Relaxed structures: amorphous Ge47As14Te31Se8

A learned potential made each cell by melting and quenching, and DFT then relaxed it at 0 K.

A cell of the glass, with its volume free (14 As, 47 Ge, 8 Se and 31 Te atoms), relaxed in r2SCAN+rVV10:
100
Lattice="14.4052 0 0 0 14.4052 0 0 0 14.4052" pbc="T T T"
As 0.96 6.135 0.17
Te 4.401 8.192 0.171
Ge 13.018 5.311 0.297
As 4.12 4.419 0.532
Ge 8.377 2.05 0.647
Ge 4.23 1.889 0.661
Ge 7.699 4.531 0.925
Ge 1.87 8.356 0.878
Ge 11.256 6.884 1.033
Ge 13.027 10.106 1.316
Te 5.575 12.872 1.303
Te 9.194 11.627 1.54
Ge 6.299 1.069 1.789
Ge 2.779 12.925 1.847
As 2.114 4.813 1.936
Ge 9.506 5.646 2.218
Ge 7.304 9.364 2.273
Te 2.387 1.125 2.413
As 5.707 4.796 2.382
As 5.317 7.271 2.457
As 12.752 8.037 2.608
Te 13.209 4.261 2.75
Te 13.12 12.282 2.74
Te 10.376 1.429 3.011
Se 1.757 8.605 3.265
Ge 3.094 6.643 3.353
Ge 10.747 3.973 3.571
Ge 10.81 11.394 3.643
Te 8.824 7.628 3.899
Ge 5.692 12.564 3.946
Ge 6.486 0.496 4.207
Ge 11.162 8.981 4.308
Te 3.158 12.086 4.5
Te 6.822 10.37 4.716
Ge 8.855 0.545 4.936
Te 14.214 2.298 5.202
Ge 12.581 14.369 5.228
Ge 2.822 1.982 5.447
Te 3.613 5.363 5.558
As 9.916 4.489 5.84
Te 10.01 12.654 5.802
Te 5.565 1.903 6.079
Te 13.448 6.554 6.126
Ge 2.426 13.944 6.312
Te 0.026 12.744 6.517
Ge 9.556 2.203 6.651
Te 2.346 9.219 6.662
Ge 11.939 8.719 6.852
Ge 11.962 4.649 7.177
As 11.627 1.07 7.377
As 13.409 2.723 7.627
Ge 2.645 6.794 7.551
Te 7.553 6.393 7.997
Ge 0.005 9.287 7.984
Te 2.463 2.812 8.335
Ge 10.208 7.246 8.346
Te 5.888 13.533 8.418
Ge 3.309 13.008 8.458
Ge 0.403 6.898 8.644
Se 8.323 2.164 8.71
Te 6.483 9.869 8.76
Ge 13.026 12.267 8.874
Te 9.753 12.831 9.243
Ge 7.025 4.097 9.259
Ge 4.47 4.186 9.396
As 11.09 5.105 9.411
As 4.276 6.676 9.417
Ge 3.112 10.649 9.518
Ge 10.86 0.823 9.828
Ge 2.991 0.65 9.942
Te 13.567 0.118 10.222
Ge 13.365 5.652 10.244
Te 0.462 10.715 10.204
Ge 7.235 7.864 10.33
Se 9.738 8.734 10.252
Ge 6.106 11.824 10.45
As 5.157 1.15 11.048
Te 2.271 7.269 11.052
As 0.179 3.74 11.212
As 4.387 3.399 11.715
Se 4.04 11.669 11.652
Ge 6.804 3.93 11.841
Ge 10.476 6.941 11.84
Ge 9.8 13.224 11.876
Te 13.106 7.551 12.009
Te 1.828 0.972 12.374
Se 11.588 11.526 12.401
Te 10.487 3.245 12.46
Ge 2.025 4.972 12.498
Te 7.539 12.057 12.615
Se 7.563 1.807 12.669
Ge 14.159 13.581 12.699
Ge 13.002 3.44 13.052
Ge 4.22 0.038 13.176
Se 7.38 5.756 13.266
Ge 10.329 0.872 13.694
Se 9.837 8.316 13.996
Te 0.652 10.315 14.102
Te 13.116 1.138 14.364
Ge 10.998 10.454 14.372

A cell of the glass, with its volume free (14 As, 47 Ge, 8 Se and 31 Te atoms), relaxed in r2SCAN+rVV10:
100
Lattice="14.1954 0 0 0 14.1954 0 0 0 14.1954" pbc="T T T"
As 7.318 3.2 0.108
Ge 8.358 0.794 0.263
Te 9.215 6.503 0.367
Ge 13.672 4.027 0.595
Te 12.778 9.273 0.68
Te 1.005 12.179 0.936
As 6.403 13.453 0.862
Ge 2.262 0.546 0.977
Te 11.226 3.141 1.052
Te 3.008 3.168 1.365
Ge 3.342 6.526 1.524
Ge 5.561 4.162 1.611
Ge 11.931 13.579 1.682
Te 5.031 8.596 1.848
Ge 10.967 7.734 1.884
Ge 11.603 11.095 2.336
Ge 14.088 5.487 2.597
As 1.302 7.533 2.583
Te 9.588 0.216 2.737
Te 9.468 9.601 2.889
Ge 6.068 6.379 2.956
Ge 5.742 0.146 3.066
As 2.311 11.621 3.119
Ge 3.3 13.931 3.148
Se 11.934 6.193 3.431
Se 13.474 0.1 3.623
Te 6.091 2.68 3.766
Ge 3.271 3.255 4.124
Te 8.481 5.99 4.195
Se 0.252 3.925 4.439
Te 12.784 10.449 4.577
Ge 0.436 12.282 4.605
As 8.96 12.14 4.724
Ge 2.064 7.206 4.871
Ge 7.203 13.805 5.049
Te 4.506 5.884 5.214
Te 2.615 0.957 5.318
Te 10.768 2.747 5.281
Ge 12.131 0.38 5.73
Te 5.871 9.793 5.715
Te 2.276 9.505 6.032
Ge 8.48 1.518 6.197
Ge 0.732 5.501 6.183
Ge 10.817 12.523 6.378
Ge 8.172 10.56 6.576
Ge 8.274 6.797 6.652
Ge 5.899 7.48 6.822
Se 5.745 13.418 6.889
Ge 0.547 12.917 7.049
Se 9.629 8.739 7.102
Se 7.144 3.213 7.268
Te 12.618 6.363 7.308
As 13.8 0.943 7.478
Ge 11.214 4.049 7.604
Te 2.12 3.989 7.828
Ge 8.797 4.749 8.065
Te 9.455 0.026 8.185
As 1.072 8.616 8.172
Te 12.942 11.353 8.335
As 2.628 12.249 8.259
Ge 7.435 12.372 8.298
Ge 5.134 7.345 9.162
Te 4.013 1.693 9.297
As 12.832 3.188 9.316
Ge 12.467 13.948 9.43
Ge 1.06 10.722 9.511
Ge 2.751 7.662 9.662
Ge 1.566 5.498 9.934
Se 6.494 9.16 9.885
As 13.211 5.641 10.002
Se 9.777 11.103 10.192
Ge 2.66 13.796 10.173
As 8.304 4.618 10.47
Ge 5.906 5.376 10.476
Te 9.969 6.69 10.611
Te 12.84 8.691 10.672
As 6.551 13.034 10.721
Te 10.96 2.428 10.991
Ge 4.324 3.541 11.159
Te 0.308 13.737 11.288
Te 7.604 1.114 11.49
Ge 7.989 11.318 11.823
Ge 2.405 8.648 11.904
Ge 11.327 12.126 11.881
Ge 4.266 12.834 11.86
Ge 0.48 10.209 11.961
As 2.22 4.463 12.092
Ge 6.644 9.203 12.383
Ge 9.117 8.288 12.571
Ge 11.27 9.692 12.604
Ge 5.647 2.254 12.846
Ge 10.828 4.846 12.868
Te 5.688 6.357 12.9
Te 13.295 6.076 13.136
Te 3.99 10.51 13.089
Te 0.149 1.912 13.242
Ge 3.055 6.596 13.209
Ge 11.752 1.093 13.483
As 4.5 0.225 13.798
Te 9.404 12.288 13.81

A cell of the glass, with its volume free (14 As, 47 Ge, 8 Se and 31 Te atoms), relaxed in r2SCAN+rVV10:
100
Lattice="14.2832 0 0 0 14.2832 0 0 0 14.2832" pbc="T T T"
Te 2.998 6.185 0.002
Ge 9.818 9.112 0.146
As 2.835 14.075 0.182
Te 6.011 8.631 0.35
Ge 5.047 0.856 0.464
Ge 12.843 6.177 0.966
Se 10.787 4.851 1.201
Ge 3.67 12.013 1.322
Ge 1.49 2.562 1.468
Ge 2.759 8.322 1.507
Te 8.07 12.227 1.54
Ge 5.981 2.918 1.559
Te 0.489 9.428 1.92
Ge 5.693 13.281 2.051
Te 8.155 1.655 2.341
As 13.925 12.741 2.413
Te 9.595 8.162 2.516
Ge 0.06 0.89 2.731
Te 0.154 4.68 2.718
Ge 1.76 11.581 2.829
Ge 4.229 3.843 3.136
Ge 11.781 9.565 3.135
Te 5.642 6.267 3.354
As 12.055 1.349 3.509
Ge 3.193 7.259 3.797
Ge 12.563 3.576 4.337
Te 6.281 10.347 4.478
Ge 5.629 13.023 4.542
Te 1.865 1.3 4.637
Te 10.224 4.805 4.566
Se 12.559 7.768 4.814
Ge 13.196 12.284 4.778
Se 10.977 11.239 4.896
Se 5.186 2.457 5.007
Ge 3.889 9.298 5.064
Ge 7.15 3.817 5.234
Ge 0.586 8.616 5.247
Ge 2.43 11.337 5.233
Ge 12.737 0.266 5.602
Te 2.77 5.112 5.903
Te 7.769 13.57 5.909
Ge 5.44 5.702 6.108
As 3.744 13.198 6.206
As 0.281 10.941 6.313
As 13.654 3.626 6.543
Te 8.828 8.139 6.591
As 0.327 1.384 6.739
Ge 11.532 9.188 6.657
Ge 6.85 11.343 6.937
Ge 9.852 4.227 7.103
Se 8.024 2.705 7.187
Te 4.816 8.173 7.311
Te 11.032 0.297 7.521
Se 0.533 7.933 7.697
Ge 11.722 2.824 7.865
Ge 2.555 6.799 7.915
As 4.666 11.724 8.04
As 8.729 10.278 8.221
Ge 9.17 6.176 8.491
Te 5.395 4.813 8.988
Se 1.414 13.283 8.951
As 4.68 1.149 9.169
Te 11.484 7.24 9.283
As 5.996 13.366 9.341
Te 1.164 3.918 9.517
Te 12.804 11.018 9.523
Ge 3.07 5.594 10.038
As 7.66 9.033 10.121
Ge 1.4 10.075 10.121
Ge 2.694 0.364 10.392
Te 12.122 2.436 10.377
Ge 7.468 5.712 10.496
Ge 13.842 13.308 10.623
Te 8.161 2.932 10.703
Te 9.353 12.672 10.944
Ge 9.981 8.632 10.959
Te 4.034 9.179 11.02
Ge 5.746 1.924 11.254
Ge 1.665 2.297 11.512
Te 0.196 8.076 11.53
Ge 11.097 10.792 11.464
Ge 11.553 4.8 11.557
Ge 5.498 12.532 11.63
Ge 7.464 11.014 11.689
Ge 2.593 7.227 11.879
Ge 3.157 13.124 12.257
Te 1.035 11.645 12.409
Te 3.92 3.32 12.536
As 6.507 0.175 12.887
Te 13.876 5.048 12.934
Se 9.861 7.251 12.902
Ge 8.522 2.87 13.338
Ge 0.172 2.524 13.58
Ge 10.869 3.492 13.56
Te 12.224 1.181 13.784
Ge 7.774 10.368 14.027
Te 11.863 10.693 13.968
Ge 8.852 0.535 14.214
Te 6.899 4.709 14.178
As 3.794 9.947 14.168

A cell of the glass, with its volume free (14 As, 47 Ge, 8 Se and 31 Te atoms), relaxed in r2SCAN+rVV10:
100
Lattice="14.1856 0 0 0 14.1856 0 0 0 14.1856" pbc="T T T"
Ge 6.678 7.024 0.334
Ge 5.213 10.842 0.47
As 9.071 12.374 0.744
As 6.809 13.37 0.653
Te 4.048 0.932 0.81
Te 9.322 2.338 0.91
Ge 10.015 8.809 0.893
Ge 1.045 9.529 1.007
Ge 2.762 11.374 1.006
Ge 1.317 0.666 1.063
Ge 9.888 6.307 1.211
Te 12.174 5.049 1.389
Te 12.974 10.72 1.417
Ge 6.985 3.942 1.704
Se 4.311 5.019 1.678
Te 1.502 7.164 2.022
Ge 9.802 0.046 2.186
Te 5.284 8.694 2.322
Te 0.905 3.026 2.551
Te 12.302 0.456 2.703
Ge 3.71 2.831 2.899
As 7.027 10.634 2.894
Ge 6.544 0.217 2.974
Te 2.322 12.908 3.168
Ge 9.109 9.324 3.333
Te 8.621 5.444 3.357
Se 6.37 2.519 3.652
Ge 4.812 13.122 4.217
As 8.596 13.789 4.274
Ge 0.421 7.489 4.406
Ge 7.351 7.78 4.419
As 10.487 11.092 4.435
Te 11.993 7.2 4.5
Ge 0.871 1.626 4.848
Te 0.709 10.005 5.123
Ge 11.656 0.991 5.174
As 9.339 1.749 5.224
Ge 6.297 11.33 5.287
Ge 12.301 9.649 5.357
Te 12.932 3.337 5.55
Te 4.44 9.437 5.642
Te 3.137 2.822 5.799
Ge 4.186 0.44 6.078
Te 1.681 6.147 6.261
Te 12.792 13.19 6.359
Te 6.78 4.915 6.669
Ge 9.691 10.733 6.77
Se 2.421 13.3 7.028
Te 8.185 8.588 7.108
As 6.087 0.856 7.629
Ge 8.962 1.491 7.743
Ge 0.963 8.195 7.925
Te 11.969 9.929 7.98
As 9.185 12.823 7.976
Ge 12.938 3.035 8.139
Ge 8.857 4.141 8.159
Ge 4.752 9.861 8.199
Ge 5.531 3.213 8.341
Te 10.398 6.411 8.539
As 3.898 5.069 8.65
Ge 3.588 12.057 8.681
Ge 11.687 12.873 8.804
Se 11.289 1.463 8.914
Te 1.063 2.115 8.954
As 3.222 8.124 9.128
Ge 12.421 5.038 9.457
Ge 6.922 9.264 9.511
Ge 5.175 13.829 9.596
Ge 5.823 6.265 9.835
Se 1.542 11.46 9.806
Ge 8.129 11.561 9.811
As 0.381 6.223 9.921
Ge 2.021 4.32 10.014
Te 7.209 3.795 10.347
Te 3.814 1.362 11.007
Ge 2.589 9.615 10.967
Ge 13.44 1.455 11.326
Te 12.997 9.214 11.344
As 6.794 13.035 11.264
As 8.516 0.625 11.412
Se 9.994 11.151 11.365
Te 11.716 3.714 11.612
Ge 8.781 7.681 11.66
Te 4.888 10.347 11.95
As 0.611 6.288 12.432
Te 4.793 6.745 12.415
Ge 2.003 4.17 12.489
Ge 1.012 8.805 12.731
Ge 9.824 13.168 12.694
Ge 11.108 8.027 12.764
Ge 5.239 2.239 13.067
Te 8.753 5.338 13.142
Ge 12.416 5.854 13.123
Ge 13.202 11.801 13.105
Te 1.674 12.547 13.132
Se 0.692 2.338 13.211
Te 12.037 0.132 13.461
Ge 7.495 1.224 13.556
Ge 4.227 4.452 13.551
Se 7.924 9.031 13.656

A cell of the glass, with its volume free (14 As, 47 Ge, 8 Se and 31 Te atoms), relaxed in r2SCAN+rVV10:
100
Lattice="14.308 0 0 0 14.308 0 0 0 14.308" pbc="T T T"
Ge 2.587 1.338 0.736
Ge 3.824 13.428 0.675
Ge 13.165 5.848 0.801
Ge 2.812 6.223 0.805
Te 5.52 9.143 0.763
Ge 2.888 8.834 1.02
As 12.702 13.078 1.128
Ge 4.52 4.441 1.279
Te 12.176 2.571 1.367
As 9.716 1.63 1.473
Se 6.769 5.438 1.502
Te 1.819 11.876 1.622
Ge 11.941 8.99 1.721
Te 0.989 4.509 1.782
As 11.031 6.595 1.906
Te 5.955 13.846 2.164
Ge 10.785 13.949 2.491
Ge 5.93 7.508 2.841
Te 9.11 12.056 3.123
As 0.661 1.098 3.246
Te 8.36 8.506 3.222
Ge 3.483 4.197 3.5
Ge 2.562 8.801 3.545
Ge 9.412 2.887 3.592
Ge 7.661 4.628 3.715
Ge 0.899 12.992 3.831
Te 14.279 8.976 3.889
Ge 11.111 10.415 4.058
As 2.768 1.84 4.267
As 11.537 6.375 4.293
Ge 3.094 6.497 4.432
Ge 4.817 0.077 4.489
Ge 11.574 3.825 4.547
Ge 12.977 12.122 4.645
Ge 9.082 6.504 4.711
As 11.62 14.207 4.817
Ge 13.251 1.845 4.906
Ge 3.08 12.54 4.943
Se 8.319 1.533 5.246
As 3.861 10.154 5.251
Te 5.535 4.114 5.376
Te 0.897 5.571 5.708
Ge 5.271 6.837 5.66
Ge 9.374 13.378 5.957
Ge 0.255 8.077 6.335
Te 9.97 10.588 6.518
Ge 2.387 1.698 6.708
Ge 8.461 3.455 6.907
Se 13.811 11.8 6.908
Ge 5.94 13.466 6.853
Ge 2.442 9.169 7.047
Te 11.161 3.834 7.226
Te 8.532 7.097 7.176
Te 14.198 1.84 7.365
Te 3.131 13.541 7.469
Ge 12.165 10.336 7.838
Te 6.336 10.949 7.944
Ge 2.082 5.197 8.025
Te 3.912 7.136 8.111
Ge 12.696 7.906 8.053
As 3.667 3.271 8.201
As 6.089 1.113 8.526
Ge 10.689 6.274 8.503
Se 10.088 0.001 8.569
Ge 8.445 1.788 8.759
Te 2.211 10.742 9.082
Te 0.231 5.125 9.852
As 14.236 7.741 10.034
Ge 11.248 11.019 10.003
Se 2.574 2.413 10.184
Ge 7.059 11.919 10.187
Ge 8.8 5.467 10.287
Se 9.68 9.173 10.288
Ge 9.437 12.672 10.258
Ge 5.868 14.031 10.46
Te 5.982 4.691 10.651
Ge 3.003 8.715 10.679
Te 9.556 2.895 10.941
Se 5.644 8.784 11.036
Te 3.431 13.474 11.15
Te 13.2 11.135 11.692
Ge 3.748 3.776 11.906
Ge 12.799 7.376 12.049
Ge 10.507 8.303 12.322
As 6.565 10.643 12.294
Te 2.644 6.172 12.514
Ge 7.402 3.301 12.638
Te 6.722 0.67 12.708
Te 12.471 4.882 12.738
Te 9.581 13.476 12.745
Ge 5.659 6.914 12.785
Te 2.361 10.209 12.845
Te 8.783 6.433 12.857
Te 0.884 0.916 13.028
Ge 4.403 11.883 12.978
Ge 11.504 11.882 13.563
As 12.729 0.718 13.838
As 4.54 2.618 13.984
Te 14.069 8.234 14.209
Se 10.209 9.837 14.218

A cell of the glass, with its volume free (14 As, 47 Ge, 8 Se and 31 Te atoms), relaxed in r2SCAN+rVV10:
100
Lattice="14.1241 0 0 0 14.1241 0 0 0 14.1241" pbc="T T T"
Ge 9.822 6.703 0.107
Ge 2.714 13.796 0.278
As 10.677 3.776 0.366
Se 7.03 12.884 0.366
Ge 3.374 3.205 0.711
Ge 12.766 8.705 0.763
Ge 0.969 2.793 1.048
Te 10.815 13.342 1.046
Ge 3.547 11.698 1.22
Se 4.397 1.114 1.254
Te 0.585 0.287 1.694
Ge 1.441 10.479 1.671
Te 7.9 6.512 2.009
Te 7.937 2.157 2.227
Ge 6.412 9.063 2.2
Te 4.549 4.81 2.354
Ge 8.333 13.459 2.405
Se 11.724 7.122 2.611
Te 2.727 8.323 2.579
Ge 10.497 2.874 2.737
Te 13.992 4.442 2.723
Te 8.768 10.329 2.922
Te 13.195 10.533 2.852
As 5.156 11.699 3.036
Ge 9.611 7.914 3.546
Ge 4.981 2.592 3.929
Ge 13.706 8.013 3.938
As 11.967 1.301 4.186
Ge 3.698 10.139 4.231
Ge 3.365 13.327 4.19
Se 10.029 4.515 4.425
Se 2.357 2.093 4.784
Ge 1.501 4.384 4.842
Ge 3.53 5.985 4.965
Se 1.913 11.456 5.061
As 10.412 13.716 5.104
Te 6.56 7.536 5.45
Ge 11.467 3.136 5.77
Ge 10.31 8.207 5.993
Ge 8.455 0.906 6.17
Ge 4.604 9.085 6.232
Te 5.201 4.133 6.278
As 12.779 8.054 6.313
Te 4.972 13.925 6.339
Te 13.521 4.672 6.518
As 9.183 10.375 6.472
Te 14.009 0.225 6.754
Ge 3.718 1.982 6.836
As 13.312 10.401 6.789
Te 2.457 7.714 6.854
Ge 11.594 13.479 7.28
As 5.508 10.873 7.631
Te 9.926 2.57 7.757
Te 9.757 6.462 7.823
As 11.145 10.988 7.813
Ge 7.27 7.179 7.991
Ge 7.536 9.633 8.276
Te 8.361 13.459 8.427
As 2.094 12.226 8.507
Se 2.472 4.668 8.805
Ge 2.506 2.302 9.004
As 0.368 10.47 9.014
Ge 0.328 1.06 9.209
Ge 5.793 5.547 9.182
Ge 14.115 4.449 9.286
Ge 10.721 0.074 9.472
Ge 3.808 10.694 9.501
Ge 2.194 8.622 9.63
Te 6.166 1.473 9.891
Te 13.763 7.052 9.864
Ge 10.66 10.201 10.171
Ge 12.347 1.717 10.431
Ge 7.403 3.879 10.403
As 1.024 13.146 10.549
Te 8.082 10.404 10.69
Te 11.201 4.062 10.839
Te 4.798 7.323 10.795
Ge 3.894 1.9 11.006
Te 11.683 12.319 11.268
Ge 2.765 5.704 11.439
Ge 11.102 8.13 11.598
Te 4.921 12.168 11.561
Te 8.818 6.709 11.734
Ge 2.936 13.937 11.882
Te 9.028 1.102 12.047
Ge 2.29 9.2 12.237
Ge 3.983 3.814 12.533
As 13.209 0.962 12.617
Ge 13.332 7.076 12.586
As 0.287 3.098 12.809
Te 6.517 4.246 12.915
Ge 9.189 12.579 12.987
Ge 12.564 4.681 13.057
Te 0.395 10.732 13.345
Ge 4.227 10.288 13.437
Ge 11.02 1.429 13.716
Te 1.873 6.968 13.671
Ge 6.882 1.284 13.831
Se 6.203 9.074 13.82
Te 10.388 9.463 13.872
